Relaxed point defects in Ti4BN2 (Cmcm)

Each is one defect in a periodic cell, named by the atoms that it adds and removes. Nearby atoms may have rearranged, and its site needn't be the most stable one. Unless it was free, the lattice is the bulk crystal's, which may come from another functional.

Pd in place of one B atom (B13N28PdTi56), relaxed in r2SCAN:
98
Lattice="0 -9.8793 0 0 0 10.212 -10.6642 4.9397 0" pbc="T T T"
N -6.096 -6.282 0.644
N -3.076 -6.252 0.631
N -1.525 -1.362 0.623
N -10.662 -1.323 0.614
N -7.583 -1.311 0.631
N -4.563 -1.342 0.643
N -9.134 3.577 0.623
Ti -1.59 -7.526 1.11
Ti -9.069 -2.585 1.109
Ti -4.573 -7.607 1.181
Ti -6.086 -2.667 1.18
Ti -3.069 -2.686 1.172
Ti -10.662 2.258 1.161
Ti -7.59 2.254 1.172
Ti -6.116 -5.519 2.554
Ti -3.065 -5.488 2.554
B -7.663 -3.879 2.554
B -4.595 -3.887 2.554
B -1.528 -3.869 2.554
Pd -10.658 -3.841 2.554
Ti -1.579 -0.736 2.554
Ti -10.662 -0.584 2.554
Ti -4.544 -0.579 2.554
Ti -7.595 -0.548 2.554
B -9.132 1.071 2.554
B -6.066 1.053 2.554
B -2.999 1.06 2.554
Ti -9.079 4.2 2.554
Ti -4.573 -7.607 3.927
Ti -6.086 -2.667 3.927
Ti -3.069 -2.686 3.936
Ti -10.662 2.258 3.947
Ti -7.59 2.254 3.936
Ti -1.589 -7.526 3.998
Ti -9.069 -2.585 3.999
N -6.096 -6.282 4.464
N -3.076 -6.252 4.477
N -1.525 -1.362 4.484
N -10.662 -1.323 4.494
N -7.583 -1.311 4.477
N -4.563 -1.342 4.464
N -9.134 3.577 4.485
Ti -7.624 -4.944 5.118
Ti -4.586 -4.937 5.113
Ti -1.526 -4.926 5.121
Ti -9.133 0.014 5.121
Ti -6.073 0.002 5.114
Ti -3.035 -0.004 5.119
Ti -10.661 4.901 5.217
N -1.526 -8.53 5.763
N -9.133 -3.59 5.763
N -6.093 -3.593 5.755
N -3.054 -3.599 5.766
N -10.662 1.335 5.77
N -7.605 1.341 5.766
N -4.566 1.346 5.755
Ti -3.064 -7.204 6.307
Ti -10.662 -2.267 6.302
Ti -7.594 -2.264 6.308
Ti -4.569 -2.27 6.295
Ti -1.526 -2.286 6.303
Ti -9.133 2.654 6.304
Ti -6.09 2.67 6.295
B -7.611 -5.991 7.66
B -4.58 -5.982 7.66
B -1.529 -5.983 7.66
Ti -9.12 -4.364 7.66
Ti -6.096 -4.366 7.66
Ti -3.058 -4.374 7.66
B -3.048 -1.051 7.66
B -9.13 -1.043 7.66
B -6.079 -1.042 7.66
Ti -10.662 0.558 7.66
Ti -7.601 0.566 7.66
Ti -4.563 0.574 7.66
Ti -1.539 0.576 7.66
B -10.662 3.91 7.66
Ti -3.065 -7.204 9.012
Ti -10.662 -2.267 9.017
Ti -7.594 -2.264 9.012
Ti -4.569 -2.27 9.025
Ti -1.526 -2.286 9.016
Ti -9.133 2.654 9.016
Ti -6.09 2.67 9.025
N -10.662 1.335 9.55
N -1.526 -8.53 9.557
N -9.133 -3.59 9.557
N -6.093 -3.593 9.565
N -3.054 -3.599 9.554
N -7.605 1.341 9.554
N -4.566 1.346 9.565
Ti -10.662 4.901 10.103
Ti -7.624 -4.944 10.202
Ti -4.586 -4.937 10.207
Ti -1.526 -4.926 10.199
Ti -9.133 0.014 10.198
Ti -6.073 0.002 10.207
Ti -3.035 -0.004 10.201
